Relaxed surfaces of SrGeB2O6 (R-3)

Miller indices refer to the conventional cell with roughly a = 4.8 Å, c = 16.4 Å. A slab's termination, or an adsorbate's site, needn't be the most stable one. Unless it was free, the lattice is the bulk crystal's, which may come from another functional.

A (10-14) slab (8 B, 4 Ge, 24 O and 4 Sr atoms), relaxed in r2SCAN:
40
Lattice="4.7801 0 0 0 7.7697 0 0 0 26.3357" pbc="T T F"
O 4.566 7.637 8.065
O 1.033 3.882 8.249
B 0.095 1.052 8.563
O 1.486 1.367 8.677
Sr 2.321 6.732 8.684
O 3.494 4.389 8.759
Ge 2.406 2.91 9.015
B 0.078 4.496 9.019
O 3.974 1.916 9.228
O 0.518 5.387 9.97
O 1.993 3.037 10.78
O 3.282 6.778 11.113
B 2.407 4.084 11.604
Sr 4.69 1.839 11.678
Ge 0.005 5.785 11.713
O 1.039 7.355 11.668
O 3.754 4.206 11.805
B 2.39 7.447 11.922
O 1.506 4.787 12.342
O 2.849 0.612 12.817
O 4.321 6.105 13.519
O 0.884 1.93 13.993
B 0 7.039 14.413
O 3.416 2.51 14.531
Ge 2.385 0.932 14.623
B 4.763 2.633 14.732
Sr 2.481 4.878 14.658
O 1.351 7.132 14.668
O 3.888 7.708 15.223
O 0.397 3.68 15.556
O 1.872 1.329 16.366
O 3.196 4.801 17.108
B 2.312 2.22 17.317
Ge 4.765 3.807 17.321
O 3.677 2.328 17.577
O 0.904 5.35 17.659
Sr 0.069 7.755 17.652
B 2.295 5.664 17.772
O 1.357 2.835 18.086
O 2.604 6.849 18.271
